Relaxed structures: Fm-3m CaF2(110) on P31c Si3N4(10-10)

2 cells of CaF2(110) on 1 of Si3N4(10-10), with [001] along [0001]; the film is strained by +3.4% and +0.9% in the plane and −1.8% along its normal. The learned potential PET-MAD placed the film on the substrate, for up to three pairs of terminations. DFT then relaxed up to 6 Å on each side of the interface, with the rest of the substrate held and the rest of the film rigid, and the same atoms of each slab alone.

The strained slab of Fm-3m CaF2(110) alone (20 Ca and 40 F atoms), relaxed in r2SCAN+rVV10:
60
Lattice="5.6136 0 0 0 7.7442 0 0 0 30.24" pbc="T T F"
F 0.817 2.329 6.641
F 3.818 2.329 6.64
F 0.817 6.201 6.641
F 3.818 6.201 6.64
Ca 5.124 0.393 6.813
Ca 5.124 4.265 6.813
Ca 2.318 2.329 8.439
Ca 2.318 6.202 8.439
F 0.933 0.393 8.551
F 3.702 0.393 8.55
F 0.933 4.265 8.551
F 3.702 4.265 8.55
Ca 5.124 0.394 10.44
F 0.904 2.33 10.402
F 3.73 2.33 10.402
Ca 5.124 4.266 10.44
F 0.904 6.202 10.402
F 3.73 6.202 10.402
F 0.927 0.394 12.293
F 3.707 0.395 12.292
Ca 2.317 2.331 12.293
F 0.927 4.266 12.293
F 3.707 4.267 12.292
Ca 2.317 6.203 12.293
Ca 5.124 0.395 14.178
F 0.9 2.331 14.177
F 3.734 2.33 14.178
Ca 5.124 4.267 14.178
F 0.9 6.203 14.177
F 3.734 6.202 14.178
F 0.927 0.394 16.063
F 3.707 0.395 16.062
Ca 2.317 2.331 16.062
F 0.927 4.266 16.063
F 3.707 4.267 16.062
Ca 2.317 6.203 16.062
Ca 5.124 0.395 17.947
F 0.9 2.331 17.947
F 3.734 2.33 17.947
Ca 5.124 4.267 17.947
F 0.9 6.203 17.947
F 3.734 6.202 17.947
F 0.925 0.394 19.841
F 3.713 0.393 19.841
Ca 2.317 2.332 19.799
F 0.925 4.266 19.841
F 3.713 4.265 19.841
Ca 2.317 6.204 19.799
F 0.891 2.328 21.69
F 3.737 2.328 21.689
F 0.891 6.2 21.69
F 3.737 6.2 21.689
Ca 5.123 0.392 21.806
Ca 5.123 4.264 21.806
Ca 2.316 2.327 23.422
Ca 2.316 6.199 23.422
F 1.015 0.391 23.617
F 3.619 0.392 23.613
F 1.015 4.263 23.617
F 3.619 4.264 23.613

The interface (20 Ca, 40 F, 48 N and 36 Si atoms), relaxed in r2SCAN+rVV10:
144
Lattice="5.6136 0 0 0 7.7442 0 0 0 53.76" pbc="T T F"
N 0.843 6.242 7.415
N 1.518 1.291 7.599
N 2.784 3.973 7.996
Si 0.678 0.008 8.106
Si 1.839 5.329 8.298
Si 1.753 2.566 8.608
Si 4.159 3.574 9.266
N 0.137 2.799 9.503
N 5.445 0 9.649
N 3.015 2.407 9.805
N 1.544 5.553 9.972
N 4.273 5.07 10.17
Si 5.596 6.179 10.426
Si 5.58 1.431 10.694
Si 2.796 5.232 11.089
Si 2.785 2.238 11.455
N 1.443 1.181 11.668
N 4.348 1.651 11.955
N 2.494 3.848 12.059
N 0.181 6.541 12.113
N 2.994 6.516 12.208
Si 1.587 7.454 12.57
Si 4.447 6.429 13.155
Si 4.447 1.629 13.698
Si 2.806 4.094 13.727
N 4.337 4.9 13.972
N 1.644 0 14.277
N 4.45 0 14.277
N 0.218 2.452 14.298
N 3.025 2.452 14.256
N 1.53 4.9 14.582
Si 5.612 4.094 14.826
Si 1.64 1.629 14.855
Si 1.64 6.429 15.398
Si 4.447 7.431 15.976
N 0.218 6.5 16.39
N 3.025 6.536 16.41
N 5.298 3.872 16.512
N 1.53 1.687 16.588
N 4.337 1.158 16.893
Si 5.612 2.301 17.163
Si 5.612 5.221 17.547
Si 2.806 1.349 17.713
Si 2.806 6.173 18.097
N 1.53 5.03 18.367
N 2.491 0 18.748
N 4.337 5.559 18.672
N 0.218 2.664 18.849
N 3.025 2.628 18.87
Si 1.64 3.558 19.284
Si 4.447 2.557 19.862
Si 2.806 0.222 20.434
Si 4.447 5.501 20.405
N 4.337 1.028 20.678
N 1.644 3.872 20.983
N 4.45 3.872 20.983
N 0.218 6.324 21.004
N 3.025 6.324 20.962
N 1.53 1.028 21.288
Si 5.612 0.222 21.533
Si 1.64 5.501 21.561
Si 1.622 2.561 22.105
Si 4.415 3.56 22.679
N 0.185 2.623 23.067
N 2.981 2.699 23.142
N 5.294 7.732 23.214
N 1.542 5.539 23.306
N 4.31 5.02 23.598
Si 5.595 6.135 23.838
Si 5.54 1.371 24.23
Si 2.811 5.192 24.489
Si 2.803 2.37 24.845
N 1.496 1.21 25.045
N 4.314 1.74 25.354
N 0.257 6.463 25.504
N 2.537 3.892 25.588
N 3.086 6.584 25.551
Si 1.647 7.394 25.608
Si 4.525 6.486 26.67
Si 4.544 1.679 27.104
F 0.376 2.45 27.302
Si 3.088 4.034 27.285
N 4.346 5.094 27.533
N 4.828 0.111 27.565
N 3.412 2.537 27.976
F 1.792 4.73 28.08
Ca 5.607 3.81 29.194
Ca 0.237 7.587 29.547
F 0.809 1.873 29.956
F 5.3 5.683 30.325
Ca 2.829 1.913 31.041
F 4.348 0.159 31.147
F 4.313 3.583 31.129
F 1.687 3.991 31.057
F 1.803 7.486 31.121
Ca 3.186 5.681 31.27
F 1.607 1.869 32.966
Ca 0.23 3.791 32.97
Ca 0.218 7.702 33.046
F 4.454 1.874 33.103
F 1.664 5.739 33.069
F 4.498 5.744 33.062
Ca 3.027 1.87 34.915
F 1.637 3.805 34.915
F 4.417 3.807 34.914
Ca 3.027 5.742 34.915
F 1.637 7.677 34.915
F 4.417 7.679 34.914
F 1.61 1.871 36.799
F 4.443 1.869 36.8
Ca 0.22 3.806 36.799
F 1.61 5.743 36.799
F 4.443 5.741 36.8
Ca 0.22 7.678 36.799
Ca 3.027 1.87 38.684
F 1.637 3.805 38.684
F 4.417 3.807 38.683
Ca 3.027 5.742 38.684
F 1.637 7.677 38.684
F 4.417 7.679 38.683
F 1.61 1.871 40.568
F 4.443 1.869 40.569
Ca 0.22 3.806 40.569
F 1.61 5.743 40.568
F 4.443 5.741 40.569
Ca 0.22 7.678 40.569
Ca 3.027 1.871 42.421
Ca 3.027 5.743 42.421
F 1.635 3.805 42.462
F 4.423 3.805 42.463
F 1.635 7.677 42.462
F 4.423 7.677 42.463
F 1.601 1.868 44.312
F 4.447 1.868 44.311
F 1.601 5.74 44.312
F 4.447 5.74 44.311
Ca 0.219 3.804 44.428
Ca 0.219 7.676 44.428
Ca 3.026 1.866 46.044
Ca 3.026 5.739 46.044
F 1.724 3.802 46.239
F 4.329 3.803 46.234
F 1.724 7.674 46.239
F 4.329 7.676 46.234
